Relaxed structures: Fm-3m SrO(100) on Pnma Sr2Si(001)

6 cells of SrO(100) on 2 of Sr2Si(001), with [001] along [010]; the film is strained by +4.8% and −0.5% in the plane and −0.8% along its normal. The learned potential PET-MAD placed the film on the substrate, for up to three pairs of terminations. DFT then relaxed up to 6 Å on each side of the interface, with the rest of the substrate held and the rest of the film rigid, and the same atoms of each slab alone.

The interface (42 O, 20 Si and 82 Sr atoms), relaxed in r2SCAN+rVV10:
144
Lattice="5.1204 0 0 0 16.1815 0 0 0 53.76" pbc="T T F"
Sr 3.841 3.73 6.93
Sr 3.841 11.821 6.93
Sr 1.273 7.057 7.562
Sr 1.273 15.148 7.562
Si 1.279 2.076 7.711
Si 1.279 10.166 7.711
Sr 3.838 1.156 9.298
Sr 3.838 9.247 9.298
Si 3.834 6.065 9.351
Si 3.834 14.156 9.351
Sr 1.278 4.011 10.142
Sr 1.278 12.102 10.142
Sr 1.283 8.001 11.595
Sr 1.283 16.092 11.595
Si 3.84 2.051 12.303
Si 3.84 10.142 12.303
Sr 3.84 5.275 12.54
Sr 3.84 13.366 12.54
Sr 1.28 2.816 14.028
Sr 1.28 10.907 14.028
Si 1.28 6.04 14.265
Si 1.28 14.13 14.265
Sr 3.84 0.155 14.96
Sr 3.84 8.246 14.96
Sr 3.84 4.2 16.387
Sr 3.84 12.291 16.387
Si 1.28 1.994 17.082
Si 1.28 10.085 17.082
Sr 1.28 6.861 17.32
Sr 1.28 14.952 17.32
Sr 3.84 1.23 18.808
Sr 3.84 9.32 18.808
Si 3.84 6.096 19.045
Si 3.84 14.187 19.045
Sr 1.28 3.891 19.74
Sr 1.28 11.981 19.74
Sr 1.28 7.936 21.167
Sr 1.28 16.027 21.167
Si 3.84 2.051 21.862
Si 3.84 10.142 21.862
Sr 3.84 5.275 22.099
Sr 3.84 13.366 22.099
Sr 1.28 2.816 23.588
Sr 1.28 10.907 23.588
Si 1.28 6.04 23.825
Si 1.28 14.13 23.825
Sr 3.84 0.18 24.53
Sr 3.84 8.175 24.575
Sr 3.84 12.293 25.775
Sr 3.84 4.211 25.94
Si 1.278 1.896 26.622
Sr 1.279 15.045 26.701
Si 1.279 10.276 26.762
Sr 1.28 7.103 27.123
Si 3.839 14.107 28.274
Si 3.84 5.986 28.564
Sr 3.839 9.788 28.592
Sr 3.838 0.875 28.669
Sr 1.279 3.896 28.891
Sr 1.279 12.702 29.064
O 3.837 10.638 31.222
O 3.837 0.608 31.342
O 1.277 3.006 31.322
Sr 1.277 0.37 31.358
Sr 3.838 13.315 31.421
Sr 3.837 7.94 31.54
O 1.277 13.114 31.502
Sr 3.837 3.125 31.6
Sr 1.276 5.706 31.587
Sr 1.277 10.549 31.629
O 1.276 8.134 31.799
O 3.836 5.542 31.933
O 1.277 0.132 33.873
Sr 3.837 0.156 33.937
Sr 1.277 13.555 33.983
O 3.837 13.568 33.969
O 3.837 2.791 34.094
Sr 1.277 2.868 34.067
O 3.837 8.247 34.143
O 1.276 10.843 34.088
Sr 3.837 10.811 34.091
O 1.276 5.461 34.152
Sr 3.837 5.525 34.221
Sr 1.276 8.141 34.178
Sr 1.277 0.098 36.64
O 3.837 0.098 36.64
O 1.277 2.795 36.64
Sr 3.837 2.795 36.64
Sr 1.277 5.491 36.64
O 3.837 5.491 36.64
O 1.277 8.188 36.64
Sr 3.837 8.188 36.64
Sr 1.277 10.885 36.64
O 3.837 10.885 36.64
O 1.277 13.582 36.64
Sr 3.837 13.582 36.64
O 1.277 0.098 39.194
Sr 3.837 0.098 39.194
Sr 1.277 2.795 39.194
O 3.837 2.795 39.194
O 1.277 5.491 39.194
Sr 3.837 5.491 39.194
Sr 1.277 8.188 39.194
O 3.837 8.188 39.194
O 1.277 10.885 39.194
Sr 3.837 10.885 39.194
Sr 1.277 13.582 39.194
O 3.837 13.582 39.194
Sr 1.277 0.098 41.748
O 3.837 0.098 41.748
O 1.277 2.795 41.748
Sr 3.837 2.795 41.748
Sr 1.277 5.491 41.748
O 3.837 5.491 41.748
O 1.277 8.188 41.748
Sr 3.837 8.188 41.748
Sr 1.277 10.885 41.748
O 3.837 10.885 41.748
O 1.277 13.582 41.748
Sr 3.837 13.582 41.748
O 1.275 0.092 44.308
Sr 3.837 0.101 44.304
Sr 1.277 2.798 44.304
O 3.835 2.789 44.308
O 1.275 5.486 44.308
Sr 3.837 5.495 44.304
Sr 1.277 8.192 44.304
O 3.835 8.183 44.308
O 1.275 10.88 44.308
Sr 3.837 10.889 44.304
Sr 1.277 13.586 44.304
O 3.835 13.577 44.308
Sr 1.275 0.097 46.823
O 3.835 0.085 46.763
O 1.275 2.782 46.763
Sr 3.835 2.794 46.823
Sr 1.275 5.491 46.823
O 3.835 5.479 46.763
O 1.275 8.175 46.763
Sr 3.835 8.187 46.823
Sr 1.275 10.884 46.823
O 3.835 10.872 46.763
O 1.275 13.569 46.763
Sr 3.835 13.581 46.823

The strained slab of Fm-3m SrO(100) alone (42 O and 42 Sr atoms), relaxed in r2SCAN+rVV10:
84
Lattice="5.1204 0 0 0 16.1815 0 0 0 28.8" pbc="T T F"
Sr 1.279 0.108 6.787
O 3.839 0.073 6.841
O 1.278 2.77 6.841
Sr 3.839 2.805 6.787
Sr 1.278 5.502 6.788
O 3.838 5.467 6.841
O 1.278 8.164 6.841
Sr 3.838 8.199 6.788
Sr 1.278 10.896 6.788
O 3.839 10.861 6.841
O 1.279 13.558 6.841
Sr 3.839 13.592 6.788
O 1.279 0.096 9.276
Sr 3.839 0.1 9.301
Sr 1.279 2.797 9.301
O 3.839 2.794 9.276
O 1.279 5.49 9.276
Sr 3.839 5.494 9.301
Sr 1.279 8.191 9.301
O 3.839 8.187 9.276
O 1.279 10.884 9.276
Sr 3.839 10.888 9.301
Sr 1.279 13.585 9.301
O 3.839 13.581 9.276
Sr 1.28 0.099 11.848
O 3.84 0.099 11.848
O 1.28 2.796 11.848
Sr 3.84 2.796 11.848
Sr 1.28 5.493 11.848
O 3.84 5.493 11.848
O 1.28 8.19 11.848
Sr 3.84 8.19 11.848
Sr 1.28 10.887 11.848
O 3.84 10.887 11.848
O 1.28 13.584 11.848
Sr 3.84 13.584 11.848
O 1.28 0.099 14.402
Sr 3.84 0.099 14.402
Sr 1.28 2.796 14.402
O 3.84 2.796 14.402
O 1.28 5.493 14.402
Sr 3.84 5.493 14.402
Sr 1.28 8.19 14.402
O 3.84 8.19 14.402
O 1.28 10.887 14.402
Sr 3.84 10.887 14.402
Sr 1.28 13.584 14.402
O 3.84 13.584 14.402
Sr 1.28 0.099 16.956
O 3.84 0.099 16.956
O 1.28 2.796 16.956
Sr 3.84 2.796 16.956
Sr 1.28 5.493 16.956
O 3.84 5.493 16.956
O 1.28 8.19 16.956
Sr 3.84 8.19 16.956
Sr 1.28 10.887 16.956
O 3.84 10.887 16.956
O 1.28 13.584 16.956
Sr 3.84 13.584 16.956
O 1.278 0.093 19.515
Sr 3.84 0.103 19.512
Sr 1.28 2.8 19.512
O 3.838 2.79 19.515
O 1.278 5.487 19.515
Sr 3.84 5.496 19.512
Sr 1.28 8.193 19.512
O 3.838 8.184 19.515
O 1.278 10.881 19.515
Sr 3.84 10.89 19.512
Sr 1.28 13.587 19.512
O 3.838 13.578 19.515
Sr 1.278 0.098 22.031
O 3.838 0.086 21.971
O 1.278 2.783 21.971
Sr 3.838 2.795 22.031
Sr 1.278 5.492 22.031
O 3.838 5.48 21.971
O 1.278 8.177 21.971
Sr 3.838 8.189 22.031
Sr 1.278 10.886 22.031
O 3.838 10.874 21.971
O 1.278 13.571 21.971
Sr 3.838 13.583 22.031
